Relaxed structures: CrFeCoGe

In CrFeCoGe, every Ge atom was replaced by Si, Ga, Sn or Pb. Each began in the structure of CrFeCoGe, and the atoms and the lattice relaxed within its symmetry.

CrFeCoSi (F-43m), spin-polarized, relaxed in r2SCAN (our DFT code):
{"group": "F-43m", "cell": {"a": 5.568}, "sites": [["Co", "4d", 0.25, 0.25, 0.75], ["Cr", "4a", 0, 0, 0], ["Fe", "4c", 0.25, 0.25, 0.25], ["Si", "4b", 0, 0, 0.5]]}

CrFeCoSi (F-43m), spin-polarized, relaxed in LDA (VASP):
{"group": "F-43m", "cell": {"a": 5.5}, "sites": [["Co", "4d", 0.25, 0.25, 0.75], ["Cr", "4a", 0, 0, 0], ["Fe", "4c", 0.25, 0.25, 0.25], ["Si", "4b", 0, 0, 0.5]]}

CrFeCoSi (F-43m), spin-polarized, relaxed in HISS (our DFT code) (doubtful):
{"group": "F-43m", "cell": {"a": 5.85}, "sites": [["Co", "4d", 0.25, 0.25, 0.75], ["Cr", "4a", 0, 0, 0], ["Fe", "4c", 0.25, 0.25, 0.25], ["Si", "4b", 0, 0, 0.5]]}

CrFeCoGa (F-43m), spin-polarized, relaxed in r2SCAN (our DFT code) (doubtful: the cells may be in different spin or electronic states, so their differences needn't come from the stated change):
{"group": "F-43m", "cell": {"a": 5.724}, "sites": [["Co", "4d", 0.25, 0.25, 0.75], ["Cr", "4a", 0, 0, 0], ["Fe", "4c", 0.25, 0.25, 0.25], ["Ga", "4b", 0, 0, 0.5]]}

CrFeCoGa (F-43m), spin-polarized, relaxed in LDA (VASP):
{"group": "F-43m", "cell": {"a": 5.572}, "sites": [["Co", "4d", 0.25, 0.25, 0.75], ["Cr", "4a", 0, 0, 0], ["Fe", "4c", 0.25, 0.25, 0.25], ["Ga", "4b", 0, 0, 0.5]]}

CrFeCoSn (F-43m), spin-polarized, relaxed in PBEsol (our DFT code):
{"group": "F-43m", "cell": {"a": 5.886}, "sites": [["Co", "4d", 0.25, 0.25, 0.75], ["Cr", "4a", 0, 0, 0], ["Fe", "4c", 0.25, 0.25, 0.25], ["Sn", "4b", 0, 0, 0.5]]}

CrFeCoSn (F-43m), spin-polarized, relaxed in LDA (VASP):
{"group": "F-43m", "cell": {"a": 5.829}, "sites": [["Co", "4d", 0.25, 0.25, 0.75], ["Cr", "4a", 0, 0, 0], ["Fe", "4c", 0.25, 0.25, 0.25], ["Sn", "4b", 0, 0, 0.5]]}

CrFeCoSn (F-43m), spin-polarized, relaxed in HISS (our DFT code) (doubtful):
{"group": "F-43m", "cell": {"a": 6.393}, "sites": [["Co", "4d", 0.25, 0.25, 0.75], ["Cr", "4a", 0, 0, 0], ["Fe", "4c", 0.25, 0.25, 0.25], ["Sn", "4b", 0, 0, 0.5]]}

CrFeCoPb (F-43m), spin-polarized, relaxed in PBEsol (our DFT code):
{"group": "F-43m", "cell": {"a": 5.991}, "sites": [["Co", "4d", 0.25, 0.25, 0.75], ["Cr", "4a", 0, 0, 0], ["Fe", "4c", 0.25, 0.25, 0.25], ["Pb", "4b", 0, 0, 0.5]]}

CrFeCoPb (F-43m), spin-polarized, relaxed in LDA (VASP):
{"group": "F-43m", "cell": {"a": 5.931}, "sites": [["Co", "4d", 0.25, 0.25, 0.75], ["Cr", "4a", 0, 0, 0], ["Fe", "4c", 0.25, 0.25, 0.25], ["Pb", "4b", 0, 0, 0.5]]}

CrFeCoPb (F-43m), spin-polarized, relaxed in HISS (our DFT code) (doubtful):
{"group": "F-43m", "cell": {"a": 6.588}, "sites": [["Co", "4d", 0.25, 0.25, 0.75], ["Cr", "4a", 0, 0, 0], ["Fe", "4c", 0.25, 0.25, 0.25], ["Pb", "4b", 0, 0, 0.5]]}

CrFeCoPb (F-43m), held on the lattice of CrFeCoGe, spin-polarized, relaxed in r2SCAN (our DFT code):
{"group": "F-43m", "cell": {"a": 5.674}, "sites": [["Co", "4d", 0.25, 0.25, 0.75], ["Cr", "4a", 0, 0, 0], ["Fe", "4c", 0.25, 0.25, 0.25], ["Pb", "4b", 0, 0, 0.5]]}

CrFeCoPb (F-43m), held on the lattice of CrFeCoGe, spin-polarized, relaxed in PBEsol (our DFT code):
{"group": "F-43m", "cell": {"a": 5.637}, "sites": [["Co", "4d", 0.25, 0.25, 0.75], ["Cr", "4a", 0, 0, 0], ["Fe", "4c", 0.25, 0.25, 0.25], ["Pb", "4b", 0, 0, 0.5]]}

CrFeCoPb (F-43m), held on the lattice of CrFeCoGe, spin-polarized, relaxed in LDA (VASP):
{"group": "F-43m", "cell": {"a": 5.586}, "sites": [["Co", "4d", 0.25, 0.25, 0.75], ["Cr", "4a", 0, 0, 0], ["Fe", "4c", 0.25, 0.25, 0.25], ["Pb", "4b", 0, 0, 0.5]]}

CrFeCoPb (F-43m), held on the lattice of CrFeCoGe, spin-polarized, relaxed in HISS (our DFT code) (doubtful):
{"group": "F-43m", "cell": {"a": 5.989}, "sites": [["Co", "4d", 0.25, 0.25, 0.75], ["Cr", "4a", 0, 0, 0], ["Fe", "4c", 0.25, 0.25, 0.25], ["Pb", "4b", 0, 0, 0.5]]}
